Relaxed structures from a DFT study of V on Si's site at the single Shockley stacking fault (4,2) on (0001) in SiC (P63mc)

They can include metastable forms and reference structures, such as a clean host or a free molecule. Learned potentials proposed many of the starting structures, and made any amorphous part.

A guest at one site (C144Si143V, charge +1), relaxed in r2SCAN:
288
Lattice="9.2357 -5.3322 0 0 10.6644 0 -1.5393 -0.8887 30.214" pbc="T T T"
Si 4.618 -2.666 0
Si 7.696 -2.666 0
Si 0 0 0
Si 3.078 0 0
Si 6.157 0 0
Si 1.539 2.666 0
Si 4.618 2.666 0
Si 7.696 2.666 0
Si 0 5.332 0
Si 3.078 5.332 0
Si 6.157 5.332 0
Si 1.539 7.998 0
C 4.618 -2.666 1.894
C 7.696 -2.666 1.894
C 0 0 1.894
C 3.078 0 1.894
C 6.157 0 1.894
C 1.539 2.666 1.894
C 4.618 2.666 1.894
C 7.696 2.666 1.894
C 0 5.332 1.894
C 3.078 5.332 1.894
C 6.157 5.332 1.894
C 1.539 7.998 1.894
Si 6.157 -3.555 2.516
Si 1.539 -0.889 2.516
Si 4.618 -0.889 2.516
Si 7.696 -0.889 2.516
Si 0 1.777 2.516
Si 3.079 1.777 2.516
Si 6.157 1.777 2.516
Si 1.539 4.443 2.516
Si 4.618 4.443 2.516
Si 7.696 4.443 2.516
Si 0 7.109 2.516
Si 3.078 7.109 2.516
C 6.157 -3.555 4.407
C 1.539 -0.889 4.407
C 4.618 -0.889 4.407
C 7.696 -0.889 4.407
C 0 1.777 4.407
C 3.079 1.777 4.407
C 6.157 1.777 4.407
C 1.539 4.443 4.407
C 4.618 4.443 4.407
C 7.696 4.443 4.407
C 0 7.109 4.407
C 3.078 7.109 4.407
Si 7.696 -4.444 5.028
Si 3.079 -1.778 5.028
Si 6.157 -1.777 5.029
Si 1.539 0.889 5.028
Si 4.618 0.889 5.029
Si 7.696 0.888 5.029
Si 0 3.555 5.028
Si 3.079 3.555 5.029
Si 6.157 3.555 5.028
Si 1.539 6.221 5.029
Si 4.618 6.221 5.029
Si 0 8.887 5.028
C 7.696 -4.444 6.921
C 3.079 -1.778 6.921
C 6.157 -1.777 6.921
C 1.539 0.889 6.921
C 4.618 0.889 6.921
C 7.696 0.888 6.921
C 0 3.555 6.921
C 3.079 3.555 6.921
C 6.157 3.554 6.921
C 1.539 6.22 6.921
C 4.617 6.221 6.921
C 0 8.887 6.921
Si 4.618 -2.666 7.546
Si 7.696 -2.666 7.545
Si 0 0 7.544
Si 3.079 0 7.545
Si 6.157 0 7.547
Si 1.54 2.667 7.545
Si 4.618 2.666 7.546
Si 7.696 2.665 7.545
Si 0 5.332 7.546
Si 3.079 5.332 7.547
Si 6.156 5.332 7.545
Si 1.54 7.998 7.545
C 4.618 -2.666 9.446
C 7.696 -2.665 9.445
C 0 0 9.445
C 3.08 0 9.445
C 6.157 0 9.447
C 1.54 2.667 9.445
C 4.617 2.666 9.446
C 7.696 2.665 9.445
C 0 5.332 9.446
C 3.078 5.332 9.447
C 6.156 5.332 9.445
C 1.54 7.997 9.445
Si 7.694 -4.443 10.056
Si 3.079 -1.778 10.059
Si 6.156 -1.777 10.064
Si 1.541 0.89 10.056
Si 4.619 0.889 10.064
Si 7.696 0.888 10.064
Si 0 3.555 10.059
Si 3.079 3.555 10.064
Si 6.157 3.554 10.059
Si 1.539 6.22 10.064
Si 4.617 6.221 10.064
Si 0 8.885 10.056
C 7.694 -4.442 11.955
C 3.08 -1.778 11.958
C 6.156 -1.777 11.96
C 1.542 0.89 11.955
C 4.618 0.889 11.96
C 7.697 0.888 11.96
C 0 3.556 11.958
C 3.079 3.555 11.96
C 6.156 3.554 11.958
C 1.539 6.22 11.96
C 4.617 6.221 11.96
C 0 8.884 11.955
Si 6.153 -3.552 12.581
Si 1.537 -0.888 12.554
Si 4.619 -0.887 12.582
Si 7.694 -0.889 12.582
Si 0 1.775 12.554
Si 3.083 1.78 12.581
Si 6.158 1.775 12.582
Si 1.541 4.443 12.582
Si 4.617 4.445 12.582
Si 7.698 4.444 12.554
Si 0 7.104 12.581
Si 3.077 7.108 12.582
C 6.152 -3.552 14.476
C 1.567 -0.905 14.465
C 4.618 -0.888 14.476
C 7.695 -0.889 14.476
C 0 1.809 14.465
C 3.084 1.78 14.476
C 6.158 1.776 14.476
C 1.54 4.443 14.476
C 4.617 4.445 14.476
C 7.669 4.428 14.465
C 0 7.103 14.476
C 3.078 7.108 14.476
Si 4.612 -2.663 15.108
Si 7.672 -2.656 15.116
V 0 0 15.104
Si 3.099 0.016 15.116
Si 6.157 0 15.109
Si 7.699 2.64 15.116
Si 1.563 2.676 15.116
Si 4.624 2.669 15.108
Si 0 5.325 15.108
Si 3.078 5.332 15.109
Si 6.136 5.348 15.116
Si 1.536 7.972 15.116
C 4.616 -2.665 16.993
C 7.694 -2.663 16.995
C 0 0 17.025
C 3.082 0 16.995
C 6.157 0 16.993
C 1.542 2.669 16.995
C 4.619 2.667 16.993
C 7.695 2.662 16.995
C 0 5.33 16.993
C 3.078 5.332 16.993
C 6.153 5.333 16.995
C 1.541 7.994 16.995
Si 7.673 -4.43 17.637
Si 3.08 -1.779 17.633
Si 6.152 -1.774 17.634
Si 1.562 0.902 17.637
Si 4.624 0.891 17.634
Si 7.696 0.882 17.634
Si 0 3.557 17.633
Si 3.084 3.559 17.634
Si 6.155 3.554 17.633
Si 1.54 6.214 17.634
Si 4.612 6.223 17.634
Si 0 8.86 17.637
C 7.695 -4.443 19.52
C 3.078 -1.778 19.519
C 6.156 -1.777 19.52
C 1.541 0.889 19.52
C 4.619 0.889 19.52
C 7.696 0.888 19.52
C 0 3.555 19.519
C 3.079 3.555 19.52
C 6.157 3.555 19.519
C 1.539 6.22 19.52
C 4.617 6.221 19.52
C 0 8.885 19.52
Si 0 0 20.15
Si 4.618 -2.666 20.152
Si 7.696 -2.663 20.152
Si 3.082 -0.002 20.152
Si 6.157 0 20.152
Si 1.54 2.669 20.152
Si 4.618 2.666 20.152
Si 7.693 2.664 20.152
Si 0 5.332 20.152
Si 3.078 5.332 20.152
Si 6.154 5.331 20.152
Si 1.542 7.996 20.152
C 4.617 -2.666 22.032
C 7.696 -2.666 22.031
C 0 0 22.029
C 3.078 0 22.031
C 6.157 0 22.032
C 1.539 2.666 22.031
C 4.618 2.666 22.032
C 7.696 2.666 22.031
C 0 5.332 22.032
C 3.078 5.332 22.032
C 6.157 5.332 22.031
C 1.539 7.998 22.031
Si 6.157 -3.555 22.669
Si 1.539 -0.889 22.668
Si 4.618 -0.889 22.669
Si 7.696 -0.889 22.669
Si 0 1.777 22.668
Si 3.079 1.777 22.669
Si 6.157 1.777 22.669
Si 1.539 4.444 22.669
Si 4.617 4.443 22.669
Si 7.696 4.443 22.668
Si 0 7.109 22.669
Si 3.079 7.109 22.669
C 6.157 -3.555 24.556
C 1.539 -0.889 24.556
C 4.618 -0.889 24.557
C 7.696 -0.889 24.557
C 0 1.777 24.556
C 3.078 1.777 24.556
C 6.157 1.777 24.557
C 1.539 4.443 24.557
C 4.618 4.443 24.557
C 7.696 4.443 24.556
C 0 7.109 24.556
C 3.078 7.109 24.557
Si 4.618 -2.666 25.185
Si 7.696 -2.666 25.185
Si 0 0 25.185
Si 3.078 0 25.185
Si 6.157 0 25.185
Si 1.539 2.666 25.185
Si 4.618 2.666 25.185
Si 7.696 2.666 25.185
Si 0 5.332 25.185
Si 3.078 5.332 25.185
Si 6.157 5.332 25.185
Si 1.539 7.998 25.185
C 4.618 -2.666 27.069
C 7.696 -2.666 27.069
C 0 0 27.069
C 3.078 0 27.069
C 6.157 0 27.069
C 1.539 2.666 27.069
C 4.618 2.666 27.069
C 7.696 2.666 27.069
C 0 5.332 27.069
C 3.078 5.332 27.069
C 6.157 5.332 27.069
C 1.539 7.998 27.069
Si 7.696 -4.444 27.697
Si 3.078 -1.778 27.697
Si 6.157 -1.778 27.697
Si 1.539 0.888 27.697
Si 4.618 0.888 27.697
Si 7.696 0.889 27.697
Si 0 3.555 27.697
Si 3.078 3.555 27.697
Si 6.157 3.555 27.697
Si 1.539 6.221 27.697
Si 4.618 6.221 27.697
Si 0 8.887 27.697
C 7.696 -4.444 29.583
C 3.078 -1.778 29.583
C 6.157 -1.778 29.583
C 1.539 0.888 29.583
C 4.618 0.888 29.583
C 7.696 0.889 29.583
C 0 3.555 29.583
C 3.078 3.555 29.583
C 6.157 3.555 29.583
C 1.539 6.221 29.583
C 4.618 6.221 29.583
C 0 8.887 29.583

A guest at one site (C144Si143V, charge +1), relaxed in r2SCAN:
288
Lattice="9.2357 -5.3322 0 0 10.6644 0 -1.5393 -0.8887 30.214" pbc="T T T"
Si 4.619 -2.667 0.003
Si 7.697 -2.667 0.002
Si 0.001 -0.001 0.003
Si 3.079 -0.001 0.003
Si 6.158 -0.001 0.003
Si 1.54 2.665 0.003
Si 4.619 2.665 0.003
Si 7.697 2.665 0.002
Si 0.001 5.331 0.003
Si 3.079 5.332 0.003
Si 6.158 5.331 0.002
Si 1.54 7.998 0.003
C 4.619 -2.667 1.894
C 7.697 -2.667 1.894
C 0.001 -0.001 1.894
C 3.079 -0.001 1.894
C 6.158 -0.001 1.894
C 1.54 2.665 1.894
C 4.619 2.665 1.894
C 7.697 2.665 1.894
C 0.001 5.332 1.894
C 3.079 5.332 1.894
C 6.158 5.332 1.894
C 1.54 7.998 1.894
Si 6.158 -3.556 2.519
Si 1.54 -0.889 2.519
Si 4.619 -0.889 2.519
Si 7.697 -0.889 2.519
Si 0.001 1.777 2.519
Si 3.079 1.777 2.519
Si 6.158 1.777 2.519
Si 1.54 4.443 2.519
Si 4.619 4.443 2.519
Si 7.697 4.443 2.519
Si 0.001 7.109 2.519
Si 3.079 7.109 2.519
C 6.158 -3.556 4.407
C 1.54 -0.889 4.407
C 4.619 -0.889 4.407
C 7.697 -0.889 4.407
C 0.001 1.777 4.407
C 3.079 1.777 4.407
C 6.158 1.777 4.407
C 1.54 4.443 4.407
C 4.619 4.443 4.407
C 7.697 4.443 4.407
C 0.001 7.109 4.407
C 3.079 7.109 4.407
Si 7.697 -4.444 5.031
Si 3.079 -1.778 5.031
Si 6.158 -1.778 5.031
Si 1.54 0.888 5.031
Si 4.619 0.888 5.031
Si 7.697 0.888 5.031
Si 0.001 3.554 5.031
Si 3.079 3.554 5.031
Si 6.158 3.554 5.031
Si 1.54 6.22 5.031
Si 4.619 6.22 5.031
Si 0.001 8.886 5.031
C 7.697 -4.444 6.922
C 3.079 -1.778 6.922
C 6.158 -1.778 6.921
C 1.54 0.888 6.922
C 4.619 0.888 6.922
C 7.697 0.888 6.921
C 0.001 3.554 6.922
C 3.079 3.554 6.922
C 6.158 3.554 6.921
C 1.54 6.22 6.921
C 4.618 6.22 6.921
C 0.001 8.886 6.922
Si 4.619 -2.667 7.548
Si 7.697 -2.667 7.548
Si 0.001 -0.001 7.548
Si 3.079 -0.001 7.548
Si 6.158 -0.001 7.548
Si 1.54 2.666 7.548
Si 4.619 2.665 7.548
Si 7.697 2.665 7.548
Si 0.001 5.332 7.548
Si 3.079 5.332 7.548
Si 6.158 5.331 7.548
Si 1.54 7.997 7.548
C 4.619 -2.667 9.446
C 7.697 -2.667 9.446
C 0 -0.001 9.446
C 3.079 -0.001 9.446
C 6.158 -0.001 9.446
C 1.54 2.666 9.446
C 4.618 2.665 9.446
C 7.697 2.665 9.446
C 0.001 5.332 9.446
C 3.079 5.332 9.446
C 6.157 5.331 9.446
C 1.54 7.997 9.446
Si 7.696 -4.444 10.063
Si 3.079 -1.779 10.063
Si 6.158 -1.778 10.064
Si 1.54 0.888 10.062
Si 4.619 0.888 10.063
Si 7.697 0.888 10.065
Si 0 3.555 10.063
Si 3.079 3.555 10.063
Si 6.158 3.554 10.064
Si 1.54 6.22 10.064
Si 4.618 6.22 10.065
Si 0 8.886 10.063
C 7.696 -4.444 11.958
C 3.08 -1.779 11.958
C 6.158 -1.778 11.959
C 1.54 0.888 11.958
C 4.619 0.888 11.958
C 7.697 0.888 11.96
C 0 3.555 11.958
C 3.079 3.555 11.958
C 6.157 3.554 11.959
C 1.54 6.221 11.959
C 4.618 6.22 11.96
C 0 8.885 11.958
Si 6.157 -3.555 12.58
Si 1.54 -0.892 12.572
Si 4.619 -0.89 12.575
Si 7.696 -0.889 12.58
Si -0.001 1.778 12.572
Si 3.081 1.778 12.572
Si 6.158 1.777 12.58
Si 1.54 4.443 12.575
Si 4.619 4.443 12.58
Si 7.696 4.443 12.575
Si 0 7.108 12.58
Si 3.079 7.108 12.58
C 6.157 -3.555 14.476
C 1.54 -0.892 14.472
C 4.619 -0.89 14.474
C 7.696 -0.889 14.476
C -0.002 1.778 14.472
C 3.081 1.778 14.472
C 6.158 1.777 14.476
C 1.54 4.444 14.475
C 4.619 4.443 14.476
C 7.696 4.442 14.474
C 0.001 7.108 14.476
C 3.079 7.108 14.476
Si 4.617 -2.669 15.097
Si 7.692 -2.664 15.097
Si 0.002 0 15.071
Si 3.077 0 15.071
Si 6.158 0.001 15.097
Si 1.54 2.663 15.071
Si 4.622 2.668 15.097
Si 7.698 2.664 15.097
Si -0.002 5.331 15.097
Si 3.081 5.331 15.097
Si 6.157 5.333 15.097
Si 1.54 7.993 15.097
C 4.618 -2.668 16.991
C 7.691 -2.664 16.992
C -0.028 -0.017 16.982
C 3.107 -0.017 16.982
C 6.158 0 16.991
C 1.54 2.698 16.982
C 4.623 2.668 16.992
C 7.697 2.664 16.99
C -0.001 5.332 16.991
C 3.08 5.332 16.991
C 6.157 5.333 16.991
C 1.54 7.992 16.992
Si 7.676 -4.43 17.635
Si 3.077 -1.803 17.635
Si 6.152 -1.775 17.628
V 1.539 0.888 17.629
Si 4.639 0.902 17.635
Si 7.697 0.888 17.628
Si -0.023 3.565 17.635
Si 3.102 3.565 17.635
Si 6.163 3.557 17.628
Si 1.54 6.214 17.628
Si 4.618 6.22 17.629
Si 0.002 8.861 17.635
C 7.691 -4.443 19.521
C 3.081 -1.783 19.521
C 6.157 -1.778 19.519
C 1.54 0.888 19.537
C 4.624 0.889 19.521
C 7.697 0.888 19.518
C -0.003 3.559 19.521
C 3.083 3.559 19.521
C 6.158 3.554 19.519
C 1.54 6.22 19.519
C 4.618 6.22 19.518
C -0.001 8.881 19.521
Si 4.624 -2.671 20.153
Si 7.693 -2.664 20.155
Si -0.027 -0.016 20.152
Si 3.106 -0.016 20.153
Si 6.164 -0.003 20.153
Si 1.54 2.697 20.153
Si 4.622 2.668 20.155
Si 7.692 2.661 20.153
Si -0.001 5.338 20.153
Si 3.08 5.338 20.153
Si 6.152 5.329 20.153
Si 1.54 7.993 20.155
C 4.619 -2.667 22.032
C 7.696 -2.666 22.032
C 0.001 -0.001 22.029
C 3.079 -0.001 22.029
C 6.159 -0.001 22.032
C 1.54 2.666 22.029
C 4.619 2.666 22.032
C 7.696 2.665 22.032
C 0 5.332 22.032
C 3.079 5.333 22.032
C 6.157 5.331 22.032
C 1.54 7.997 22.032
Si 6.158 -3.556 22.672
Si 1.54 -0.891 22.669
Si 4.622 -0.892 22.671
Si 7.697 -0.889 22.672
Si -0.001 1.778 22.669
Si 3.081 1.778 22.669
Si 6.158 1.776 22.671
Si 1.54 4.448 22.671
Si 4.618 4.443 22.672
Si 7.693 4.441 22.671
Si 0 7.109 22.672
Si 3.08 7.109 22.672
C 6.158 -3.555 24.557
C 1.54 -0.889 24.555
C 4.618 -0.889 24.556
C 7.697 -0.889 24.557
C 0.001 1.777 24.555
C 3.079 1.777 24.555
C 6.158 1.777 24.557
C 1.54 4.442 24.557
C 4.619 4.443 24.557
C 7.698 4.443 24.556
C 0.001 7.109 24.557
C 3.079 7.109 24.557
Si 4.618 -2.667 25.188
Si 7.697 -2.667 25.188
Si 0.001 0 25.187
Si 3.079 0 25.187
Si 6.158 0 25.188
Si 1.54 2.665 25.187
Si 4.619 2.666 25.187
Si 7.697 2.665 25.188
Si 0 5.332 25.188
Si 3.08 5.332 25.188
Si 6.158 5.332 25.188
Si 1.54 7.998 25.188
C 4.619 -2.667 27.07
C 7.697 -2.667 27.07
C 0.001 -0.001 27.069
C 3.079 -0.001 27.069
C 6.158 -0.001 27.07
C 1.54 2.665 27.069
C 4.618 2.665 27.069
C 7.697 2.666 27.07
C 0.001 5.331 27.07
C 3.079 5.331 27.07
C 6.158 5.331 27.07
C 1.54 7.998 27.07
Si 7.697 -4.444 27.7
Si 3.079 -1.778 27.7
Si 6.158 -1.778 27.7
Si 1.54 0.888 27.7
Si 4.618 0.888 27.7
Si 7.697 0.888 27.7
Si 0.001 3.554 27.7
Si 3.079 3.554 27.7
Si 6.158 3.554 27.7
Si 1.54 6.22 27.7
Si 4.619 6.22 27.7
Si 0.001 8.886 27.7
C 7.697 -4.444 29.584
C 3.079 -1.778 29.584
C 6.158 -1.778 29.584
C 1.54 0.888 29.583
C 4.619 0.888 29.584
C 7.697 0.888 29.584
C 0.001 3.554 29.584
C 3.079 3.554 29.584
C 6.158 3.554 29.584
C 1.54 6.22 29.584
C 4.619 6.22 29.584
C 0.001 8.886 29.584

A guest at one site (C144Si143V, charge +1), relaxed in r2SCAN:
288
Lattice="9.2357 -5.3322 0 0 10.6644 0 -1.5393 -0.8887 30.214" pbc="T T T"
Si 4.618 -2.666 -0.002
Si 7.696 -2.666 -0.003
Si 0 0 -0.003
Si 3.078 0 -0.003
Si 6.157 0 -0.003
Si 1.539 2.666 -0.003
Si 4.618 2.666 -0.003
Si 7.696 2.666 -0.003
Si 0 5.332 -0.002
Si 3.078 5.332 -0.003
Si 6.157 5.332 -0.003
Si 1.539 7.998 -0.003
C 4.618 -2.667 1.894
C 7.696 -2.666 1.894
C 0 0 1.893
C 3.078 0 1.893
C 6.157 0 1.893
C 1.539 2.666 1.893
C 4.618 2.666 1.893
C 7.696 2.666 1.894
C 0 5.332 1.894
C 3.078 5.332 1.893
C 6.157 5.332 1.894
C 1.539 7.998 1.894
Si 6.157 -3.555 2.513
Si 1.539 -0.889 2.513
Si 4.618 -0.889 2.513
Si 7.696 -0.889 2.513
Si 0 1.777 2.513
Si 3.078 1.777 2.513
Si 6.157 1.777 2.513
Si 1.539 4.443 2.513
Si 4.618 4.443 2.513
Si 7.696 4.443 2.513
Si 0 7.109 2.513
Si 3.078 7.109 2.513
C 6.157 -3.555 4.407
C 1.539 -0.889 4.406
C 4.618 -0.889 4.406
C 7.696 -0.889 4.406
C 0 1.777 4.406
C 3.078 1.777 4.406
C 6.157 1.777 4.406
C 1.539 4.443 4.406
C 4.618 4.443 4.406
C 7.697 4.443 4.406
C 0 7.109 4.407
C 3.078 7.109 4.406
Si 7.696 -4.444 5.027
Si 3.079 -1.779 5.026
Si 6.157 -1.778 5.027
Si 1.539 0.888 5.025
Si 4.618 0.888 5.025
Si 7.696 0.889 5.027
Si -0.001 3.555 5.026
Si 3.079 3.555 5.025
Si 6.158 3.555 5.026
Si 1.539 6.221 5.027
Si 4.618 6.221 5.027
Si 0 8.887 5.027
C 7.696 -4.443 6.922
C 3.078 -1.779 6.921
C 6.157 -1.778 6.922
C 1.539 0.888 6.92
C 4.618 0.888 6.92
C 7.697 0.889 6.922
C -0.001 3.555 6.921
C 3.078 3.555 6.92
C 6.158 3.555 6.921
C 1.539 6.221 6.922
C 4.618 6.221 6.922
C 0 8.886 6.922
Si 4.618 -2.667 7.546
Si 7.696 -2.666 7.546
Si -0.001 -0.001 7.542
Si 3.078 -0.003 7.539
Si 6.158 -0.001 7.542
Si 1.537 2.667 7.539
Si 4.62 2.667 7.538
Si 7.697 2.666 7.546
Si 0 5.332 7.546
Si 3.078 5.333 7.542
Si 6.157 5.332 7.546
Si 1.539 7.998 7.546
C 4.617 -2.667 9.447
C 7.696 -2.666 9.447
C -0.001 -0.001 9.446
C 3.078 -0.003 9.442
C 6.158 -0.001 9.446
C 1.537 2.667 9.442
C 4.62 2.667 9.442
C 7.697 2.667 9.447
C -0.001 5.332 9.447
C 3.078 5.333 9.446
C 6.158 5.332 9.447
C 1.54 7.997 9.447
Si 1.541 0.889 10.038
Si 4.616 0.889 10.038
Si 3.079 3.553 10.038
Si 7.696 -4.442 10.067
Si 3.078 -1.783 10.066
Si 6.156 -1.779 10.067
Si 7.697 0.89 10.067
Si -0.004 3.557 10.066
Si 6.161 3.557 10.066
Si 1.537 6.22 10.067
Si 4.62 6.22 10.067
Si 0.001 8.885 10.067
C 1.511 0.872 11.949
C 4.646 0.872 11.949
C 3.079 3.587 11.949
C 7.696 -4.443 11.96
C 3.078 -1.784 11.96
C 6.156 -1.779 11.96
C 7.697 0.89 11.96
C -0.005 3.558 11.96
C 6.162 3.558 11.96
C 1.538 6.221 11.96
C 4.619 6.221 11.96
C 0.001 8.886 11.96
Si 6.157 -3.555 12.594
Si 1.542 -0.915 12.601
Si 4.615 -0.915 12.601
Si 7.69 -0.886 12.593
Si -0.021 1.793 12.601
V 3.078 1.777 12.586
Si 6.178 1.793 12.601
Si 7.702 4.447 12.593
Si 1.515 4.454 12.601
Si 4.642 4.454 12.601
Si 0 7.109 12.594
Si 3.078 7.102 12.593
C 6.157 -3.555 14.479
C 1.538 -0.893 14.48
C 4.619 -0.893 14.48
C 7.695 -0.888 14.478
C -0.004 1.778 14.48
C 3.078 1.777 14.508
C 6.161 1.778 14.48
C 1.537 4.446 14.48
C 4.62 4.446 14.48
C 7.698 4.444 14.478
C 0 7.109 14.479
C 3.078 7.108 14.478
Si 4.618 -2.673 15.114
Si 7.69 -2.664 15.115
Si -0.002 -0.001 15.114
Si 3.078 -0.027 15.117
Si 6.159 -0.001 15.113
Si 1.516 2.679 15.117
Si 4.641 2.679 15.117
Si 7.702 2.669 15.114
Si -0.006 5.336 15.114
Si 3.078 5.334 15.114
Si 6.162 5.336 15.114
Si 1.539 7.991 15.115
C 4.618 -2.667 16.994
C 7.695 -2.666 16.994
C 0 0 16.993
C 3.078 -0.001 16.994
C 6.157 0 16.993
C 1.538 2.666 16.994
C 4.618 2.666 16.994
C 7.697 2.666 16.994
C -0.001 5.332 16.994
C 3.078 5.332 16.993
C 6.158 5.332 16.994
C 1.539 7.997 16.994
Si 7.697 -4.443 17.633
Si 3.078 -1.782 17.633
Si 6.156 -1.778 17.632
Si 1.537 0.887 17.632
Si 4.619 0.887 17.632
Si 7.696 0.889 17.632
Si -0.004 3.557 17.633
Si 3.078 3.557 17.632
Si 6.161 3.557 17.633
Si 1.539 6.22 17.632
Si 4.618 6.22 17.632
Si 0.001 8.887 17.633
C 7.696 -4.444 19.519
C 3.078 -1.778 19.519
C 6.157 -1.777 19.519
C 1.539 0.889 19.518
C 4.617 0.889 19.518
C 7.696 0.889 19.519
C 0 3.555 19.519
C 3.078 3.554 19.518
C 6.157 3.555 19.519
C 1.539 6.22 19.519
C 4.618 6.22 19.519
C 0 8.887 19.519
Si 4.618 -2.667 20.149
Si 7.696 -2.666 20.149
Si 0 0 20.149
Si 3.078 0 20.149
Si 6.157 0 20.149
Si 1.539 2.666 20.149
Si 4.618 2.666 20.149
Si 7.697 2.666 20.149
Si 0 5.332 20.149
Si 3.078 5.332 20.149
Si 6.157 5.332 20.149
Si 1.539 7.998 20.149
C 4.618 -2.666 22.031
C 7.696 -2.666 22.031
C 0 0 22.031
C 3.078 0 22.03
C 6.157 0 22.03
C 1.539 2.666 22.03
C 4.618 2.666 22.03
C 7.696 2.666 22.031
C 0 5.332 22.031
C 3.078 5.332 22.03
C 6.157 5.332 22.031
C 1.539 7.998 22.031
Si 6.157 -3.555 22.666
Si 1.539 -0.889 22.666
Si 4.618 -0.889 22.666
Si 7.696 -0.889 22.666
Si 0 1.777 22.666
Si 3.078 1.777 22.666
Si 6.157 1.777 22.666
Si 1.539 4.443 22.666
Si 4.618 4.443 22.666
Si 7.696 4.443 22.666
Si 0 7.109 22.666
Si 3.078 7.109 22.666
C 6.157 -3.555 24.556
C 1.539 -0.889 24.556
C 4.618 -0.889 24.556
C 7.696 -0.889 24.556
C 0 1.777 24.556
C 3.078 1.777 24.556
C 6.157 1.777 24.556
C 1.539 4.443 24.556
C 4.618 4.443 24.556
C 7.696 4.443 24.556
C 0 7.109 24.556
C 3.078 7.109 24.556
Si 4.618 -2.666 25.182
Si 7.696 -2.666 25.182
Si 0 0 25.182
Si 3.078 0 25.182
Si 6.157 0 25.182
Si 1.539 2.666 25.182
Si 4.618 2.666 25.182
Si 7.696 2.666 25.182
Si 0 5.332 25.182
Si 3.078 5.332 25.182
Si 6.157 5.332 25.182
Si 1.539 7.998 25.182
C 4.618 -2.666 27.069
C 7.696 -2.666 27.069
C 0 0 27.069
C 3.078 0 27.069
C 6.157 0 27.069
C 1.539 2.666 27.069
C 4.618 2.666 27.069
C 7.696 2.666 27.069
C 0 5.332 27.069
C 3.078 5.332 27.069
C 6.157 5.332 27.069
C 1.539 7.998 27.069
Si 7.696 -4.444 27.694
Si 3.078 -1.778 27.694
Si 6.157 -1.778 27.695
Si 1.539 0.888 27.695
Si 4.618 0.888 27.695
Si 7.696 0.888 27.694
Si 0 3.555 27.694
Si 3.078 3.555 27.695
Si 6.157 3.555 27.695
Si 1.539 6.221 27.695
Si 4.618 6.221 27.694
Si 0 8.887 27.694
C 7.696 -4.444 29.583
C 3.078 -1.778 29.583
C 6.157 -1.778 29.583
C 1.539 0.888 29.583
C 4.618 0.888 29.583
C 7.696 0.888 29.583
C 0 3.555 29.583
C 3.078 3.555 29.583
C 6.157 3.555 29.583
C 1.539 6.221 29.583
C 4.618 6.221 29.583
C 0 8.887 29.583
